Relaxed structures from a DFT study of OsO4 adsorbed on hydroxylated α-Al2O3(0001), with 15.3 bridging OH per nm²

They can include metastable forms and reference structures, such as a clean host or a free molecule. Learned potentials proposed many of the starting structures, and made any amorphous part.

The free adsorbate (4 O and 1 Os atoms), relaxed in r2SCAN+rVV10:
5
pbc="F F F"
Os 0 0 0
O 1.362 -0.826 -0.587
O 0.367 1.649 0.168
O -0.442 -0.638 1.51
O -1.287 -0.185 -1.091

A slab (49 Al, 21 H, 88 O and 1 Os atoms), relaxed in r2SCAN+rVV10 with the first 35 atoms held:
159
Lattice="12.5758 0 0 -6.2879 10.891 0 0 0 24" pbc="T T F"
Al 0.001 0 5
Al 8.085 1.556 5
Al 3.594 3.112 5
Al -0.897 4.668 5
Al 7.187 6.224 5
Al 2.696 7.78 5
Al -1.796 9.335 5
O 11.002 0.59 5.137
O 1.299 1.069 5.137
O 3.871 1.453 5.137
O 6.511 2.146 5.137
O 9.383 2.625 5.137
O -0.621 3.009 5.137
O 2.019 3.702 5.137
O 4.892 4.181 5.137
O 7.464 4.565 5.137
O -2.472 5.258 5.137
O 0.401 5.737 5.137
O 2.972 6.121 5.137
O 5.612 6.814 5.137
O -4.091 7.293 5.137
O -1.519 7.677 5.137
O 1.121 8.369 5.137
O 3.994 8.848 5.137
O 6.565 9.233 5.137
O -3.37 9.925 5.137
O -0.498 10.404 5.137
O 2.074 10.789 5.137
Al 5.391 1.038 6.002
Al 0.899 2.594 6.002
Al 8.984 4.149 6.002
Al 4.492 5.705 6.002
Al 0.001 7.261 6.002
Al -4.49 8.817 6.002
Al 3.594 10.373 6.002
Al 2.696 0.52 6.281
Al 10.78 2.075 6.28
Al 6.289 3.631 6.281
Al 1.798 5.187 6.281
Al -2.693 6.743 6.28
Al 5.391 8.299 6.281
Al 0.899 9.854 6.279
O 4.276 0.066 7.278
O 6.789 0.56 7.277
O 9.598 0.933 7.277
O -0.215 1.621 7.279
O 2.298 2.115 7.278
O 5.107 2.49 7.278
O 7.869 3.178 7.279
O 10.382 3.671 7.276
O 0.616 4.044 7.278
O 3.378 4.734 7.28
O 5.89 5.231 7.282
O 8.701 5.603 7.28
O -1.113 6.288 7.278
O 1.4 6.783 7.276
O 4.211 7.156 7.281
O 6.97 7.844 7.283
O -3.094 8.336 7.278
O -0.284 8.712 7.277
O 2.478 9.401 7.277
O 4.993 9.894 7.278
O -4.777 10.266 7.281
Al 8.086 1.555 8.149
Al -0.896 4.666 8.149
Al 2.696 7.779 8.147
Al -1.795 9.334 8.148
Al -0.001 0 8.151
Al 3.595 3.112 8.151
Al 7.19 6.223 8.151
Al 5.388 1.038 8.61
Al 0.898 2.593 8.611
Al 8.983 4.15 8.61
Al 4.491 5.709 8.614
Al -0.001 7.26 8.609
Al -4.494 8.819 8.612
Al 3.591 10.375 8.609
O 8.361 0.122 9.461
O 11.188 0.48 9.461
O 1.112 0.959 9.463
O 3.87 1.678 9.461
O 6.695 2.034 9.464
O 9.198 2.521 9.464
O -0.62 3.231 9.462
O 2.205 3.589 9.466
O 4.706 4.078 9.465
O 7.458 4.789 9.455
O -2.282 5.145 9.46
O 0.217 5.631 9.464
O 2.97 6.343 9.46
O 5.801 6.711 9.488
O 8.293 7.192 9.48
O -1.52 7.899 9.459
O 1.303 8.257 9.464
O 3.802 8.742 9.456
O 6.561 9.443 9.475
O -3.182 9.814 9.459
O -0.682 10.299 9.463
Al 2.7 0.518 10.384
Al 10.783 2.072 10.385
Al 6.289 3.628 10.385
Al 1.8 5.184 10.386
Al -2.683 6.74 10.386
Al 5.372 8.301 10.391
Al 0.9 9.853 10.385
Al 12.56 0.021 10.725
Al 8.062 1.576 10.719
Al 3.572 3.131 10.724
Al -0.915 4.686 10.719
Al 7.174 6.233 10.724
Al 2.668 7.798 10.715
Al -1.815 9.356 10.717
O 8.724 5.751 11.536
O -4.76 10.431 11.545
O 6.937 0.444 11.606
O 9.602 1.104 11.57
O -0.422 1.538 11.628
O 2.443 2 11.602
O 5.115 2.656 11.566
O 7.662 3.098 11.622
O -2.04 3.555 11.61
H 8.415 3.712 11.637
O 0.625 4.21 11.567
O 3.173 4.655 11.626
O 6.041 5.114 11.605
H 3.926 5.269 11.648
O -1.317 6.207 11.626
O 1.549 6.667 11.608
O 4.213 7.331 11.564
O -2.945 8.222 11.591
H 7.549 8.385 11.624
O -0.276 8.878 11.564
O 2.273 9.322 11.62
O 5.122 9.785 11.569
H 3.022 9.942 11.629
O -2.219 10.874 11.624
H 4.821 0.599 11.653
H 0.335 2.148 11.653
H -0.566 6.824 11.653
O 6.802 7.76 11.71
H 7.328 0.161 12.436
H 2.808 1.708 12.44
H -1.637 3.267 12.433
H 6.421 4.841 12.444
H 1.943 6.387 12.437
H -2.596 7.959 12.445
H 9.754 1.386 12.471
H 5.287 2.905 12.473
H 0.792 4.47 12.472
H 8.914 5.87 12.465
H 4.334 7.607 12.475
H -0.113 9.132 12.472
H 5.306 9.578 12.486
H -4.552 10.563 12.469
O 7.27 6.13 14.009
O -4.536 8.87 13.972
O 5.263 8.2 14.057
Os 6.865 7.73 14.434
O 6.909 7.736 16.13

A slab (49 Al, 21 H, 88 O and 1 Os atoms), relaxed in r2SCAN+rVV10 with the first 35 atoms held:
159
Lattice="12.5758 0 0 -6.2879 10.891 0 0 0 24" pbc="T T F"
Al 0.001 0 5
Al 8.085 1.556 5
Al 3.594 3.112 5
Al -0.897 4.668 5
Al 7.187 6.224 5
Al 2.696 7.78 5
Al -1.796 9.335 5
O 11.002 0.59 5.137
O 1.299 1.069 5.137
O 3.871 1.453 5.137
O 6.511 2.146 5.137
O 9.383 2.625 5.137
O -0.621 3.009 5.137
O 2.019 3.702 5.137
O 4.892 4.181 5.137
O 7.464 4.565 5.137
O -2.472 5.258 5.137
O 0.401 5.737 5.137
O 2.972 6.121 5.137
O 5.612 6.814 5.137
O -4.091 7.293 5.137
O -1.519 7.677 5.137
O 1.121 8.369 5.137
O 3.994 8.848 5.137
O 6.565 9.233 5.137
O -3.37 9.925 5.137
O -0.498 10.404 5.137
O 2.074 10.789 5.137
Al 5.391 1.038 6.002
Al 0.899 2.594 6.002
Al 8.984 4.149 6.002
Al 4.492 5.705 6.002
Al 0.001 7.261 6.002
Al -4.49 8.817 6.002
Al 3.594 10.373 6.002
Al 2.696 0.519 6.28
Al 10.78 2.075 6.281
Al 6.289 3.631 6.279
Al 1.797 5.187 6.281
Al -2.694 6.742 6.28
Al 5.391 8.299 6.28
Al 0.899 9.854 6.28
O 4.275 0.065 7.28
O 6.79 0.558 7.278
O 9.596 0.931 7.28
O -0.216 1.621 7.28
O 2.297 2.115 7.277
O 5.106 2.489 7.277
O 7.869 3.177 7.277
O 10.383 3.67 7.277
O 0.615 4.046 7.278
O 3.377 4.734 7.279
O 5.891 5.226 7.276
O 8.7 5.6 7.278
O -1.113 6.289 7.279
O 1.399 6.786 7.282
O 4.209 7.158 7.28
O 6.971 7.845 7.279
O -3.092 8.339 7.276
O -0.28 8.712 7.282
O 2.479 9.4 7.281
O 4.991 9.893 7.279
O -4.775 10.268 7.278
Al 8.084 1.556 8.148
Al 3.595 3.11 8.15
Al 7.189 6.221 8.149
Al -1.796 9.333 8.15
Al -0.897 4.668 8.15
Al 2.698 7.779 8.15
Al -6.286 10.89 8.151
Al 5.386 1.038 8.61
Al 0.896 2.593 8.611
Al 8.982 4.149 8.61
Al 4.491 5.705 8.61
Al 0 7.266 8.615
Al -4.494 8.816 8.61
Al 3.591 10.375 8.611
O 8.359 0.108 9.473
O 11.187 0.478 9.465
O 1.112 0.964 9.465
O 3.869 1.677 9.462
O 6.697 2.036 9.457
O 9.197 2.516 9.461
O -0.622 3.233 9.463
O 2.203 3.589 9.465
O 4.706 4.076 9.464
O 7.463 4.787 9.461
O -2.287 5.144 9.466
O 0.215 5.635 9.466
O 2.968 6.344 9.457
O 5.801 6.7 9.459
O 8.3 7.186 9.463
O -1.525 7.899 9.457
O 1.313 8.265 9.486
O 3.802 8.748 9.476
O 6.563 9.455 9.46
O -3.189 9.813 9.466
O -0.688 10.297 9.463
Al 2.695 0.518 10.386
Al 10.783 2.072 10.388
Al 6.291 3.628 10.384
Al 1.797 5.183 10.382
Al -2.693 6.74 10.385
Al 5.397 8.293 10.384
Al 0.885 9.858 10.396
Al 12.554 0.018 10.723
Al 8.065 1.576 10.714
Al 3.571 3.132 10.721
Al -0.921 4.686 10.722
Al 7.167 6.242 10.72
Al 2.687 7.788 10.72
Al -1.824 9.355 10.721
O 4.23 7.302 11.541
O -0.275 8.88 11.545
O 6.923 0.449 11.576
H 4.822 0.599 11.639
O 9.606 1.097 11.555
O -0.421 1.539 11.627
O 2.445 2.001 11.607
H 0.334 2.151 11.649
O 5.112 2.656 11.566
O 7.662 3.093 11.624
O -2.046 3.553 11.606
H 8.415 3.707 11.65
O 0.622 4.215 11.565
O 3.17 4.656 11.623
O 6.042 5.109 11.606
H 3.923 5.271 11.639
O 8.708 5.765 11.564
O -1.32 6.208 11.625
O 1.556 6.67 11.612
H -0.564 6.819 11.641
O 6.765 7.764 11.622
O -2.942 8.221 11.609
H 7.516 8.381 11.65
O 5.135 9.777 11.598
H 3.057 9.937 11.634
O -4.768 10.433 11.565
O -2.221 10.877 11.624
O 2.309 9.311 11.71
H 2.835 1.714 12.436
H -1.666 3.266 12.439
H 6.434 4.829 12.436
H 1.94 6.359 12.435
H -2.556 7.938 12.441
H 5.479 9.489 12.447
H 7.221 0.272 12.471
H 9.741 1.326 12.474
H 5.278 2.92 12.471
H 0.786 4.462 12.475
H 8.877 6.016 12.472
H 4.409 7.523 12.456
H -0.107 8.987 12.481
H -4.602 10.678 12.474
O 8.447 0.025 14.027
O 1.001 8.31 14.048
O 3.843 8.603 14.027
Os 2.34 9.277 14.465
O 2.356 9.284 16.161

A slab (49 Al, 21 H, 88 O and 1 Os atoms), relaxed in r2SCAN+rVV10 with the first 35 atoms held:
159
Lattice="12.5758 0 0 -6.2879 10.891 0 0 0 24" pbc="T T F"
Al 0.001 0 5
Al 8.085 1.556 5
Al 3.594 3.112 5
Al -0.897 4.668 5
Al 7.187 6.224 5
Al 2.696 7.78 5
Al -1.796 9.335 5
O 11.002 0.59 5.137
O 1.299 1.069 5.137
O 3.871 1.453 5.137
O 6.511 2.146 5.137
O 9.383 2.625 5.137
O -0.621 3.009 5.137
O 2.019 3.702 5.137
O 4.892 4.181 5.137
O 7.464 4.565 5.137
O -2.472 5.258 5.137
O 0.401 5.737 5.137
O 2.972 6.121 5.137
O 5.612 6.814 5.137
O -4.091 7.293 5.137
O -1.519 7.677 5.137
O 1.121 8.369 5.137
O 3.994 8.848 5.137
O 6.565 9.233 5.137
O -3.37 9.925 5.137
O -0.498 10.404 5.137
O 2.074 10.789 5.137
Al 5.391 1.038 6.002
Al 0.899 2.594 6.002
Al 8.984 4.149 6.002
Al 4.492 5.705 6.002
Al 0.001 7.261 6.002
Al -4.49 8.817 6.002
Al 3.594 10.373 6.002
Al 2.696 0.519 6.28
Al 10.78 2.075 6.281
Al 6.289 3.631 6.281
Al 1.798 5.187 6.28
Al -2.694 6.742 6.281
Al 5.39 8.298 6.281
Al 0.899 9.855 6.281
O 4.276 0.066 7.278
O 6.789 0.559 7.277
O 9.598 0.934 7.279
O -0.216 1.622 7.28
O 2.297 2.115 7.276
O 5.107 2.489 7.278
O 7.869 3.178 7.28
O 10.382 3.674 7.282
O 0.615 4.046 7.28
O 3.378 4.733 7.279
O 5.89 5.227 7.276
O 8.702 5.601 7.282
O -1.115 6.288 7.282
O 1.398 6.782 7.279
O 4.207 7.156 7.278
O 6.97 7.844 7.28
O -3.092 8.337 7.278
O -0.285 8.71 7.28
O 2.478 9.401 7.28
O 4.992 9.894 7.278
O -4.775 10.268 7.277
Al 3.595 3.11 8.15
Al -1.797 9.335 8.149
Al 8.086 1.556 8.151
Al -0.895 4.668 8.151
Al 7.186 6.221 8.15
Al 2.696 7.778 8.152
Al -6.286 10.889 8.15
Al 5.388 1.037 8.611
Al 0.898 2.593 8.61
Al 8.982 4.154 8.616
Al 4.488 5.705 8.611
Al -0.003 7.263 8.611
Al -4.495 8.817 8.611
Al 3.59 10.372 8.611
O 8.361 0.121 9.463
O 11.185 0.477 9.466
O 1.112 0.964 9.464
O 3.87 1.675 9.461
O 6.695 2.032 9.466
O 9.197 2.523 9.467
O -0.626 3.232 9.457
O 2.207 3.588 9.46
O 4.707 4.075 9.464
O 7.458 4.787 9.458
O -2.281 5.154 9.487
O 0.208 5.636 9.476
O 2.97 6.343 9.461
O 5.794 6.701 9.467
O 8.295 7.186 9.464
O -1.522 7.887 9.474
O 1.306 8.258 9.466
O 3.807 8.743 9.466
O 6.563 9.456 9.463
O -3.185 9.815 9.458
O -0.684 10.295 9.461
Al 2.697 0.516 10.385
Al 10.78 2.071 10.383
Al 6.29 3.628 10.386
Al 1.804 5.182 10.385
Al -2.708 6.746 10.398
Al 5.389 8.297 10.387
Al 0.901 9.852 10.389
Al 12.554 0.02 10.722
Al 8.062 1.574 10.723
Al 3.574 3.131 10.721
Al -0.907 4.677 10.721
Al 7.158 6.242 10.721
Al 2.672 7.797 10.724
Al -1.816 9.356 10.715
O 0.637 4.189 11.541
O 8.707 5.769 11.547
O 6.935 0.442 11.606
O 9.605 1.103 11.566
O -0.423 1.544 11.624
O 2.45 1.997 11.607
H 0.33 2.159 11.64
O 5.114 2.653 11.565
O 7.662 3.096 11.626
O -2.039 3.559 11.612
H 8.418 3.706 11.643
O 3.172 4.652 11.623
O 6.04 5.109 11.61
O 1.54 6.666 11.598
H -0.536 6.826 11.634
O 4.214 7.321 11.566
O 6.761 7.765 11.626
O -2.958 8.229 11.577
H 7.516 8.377 11.641
O -0.275 8.876 11.555
O 2.272 9.319 11.628
O 5.14 9.78 11.609
O -4.769 10.437 11.568
O -2.22 10.872 11.625
H 4.821 0.595 11.652
H 3.922 5.27 11.651
O -1.284 6.199 11.711
H 3.027 9.931 11.652
H 7.315 0.155 12.44
H 2.842 1.717 12.437
H -1.659 3.253 12.439
H 6.426 4.825 12.442
H 1.881 6.379 12.449
H 5.533 9.494 12.437
H 9.769 1.351 12.476
H 5.282 2.906 12.473
H 0.82 4.407 12.455
H 8.873 5.875 12.483
H 4.38 7.567 12.475
H -2.661 8.053 12.473
H -0.138 9.104 12.474
H -4.604 10.703 12.472
O 0.251 5.49 14.027
O -1.419 7.812 14.026
O -2.594 5.214 14.051
Os -1.249 6.173 14.466
O -1.231 6.181 16.162
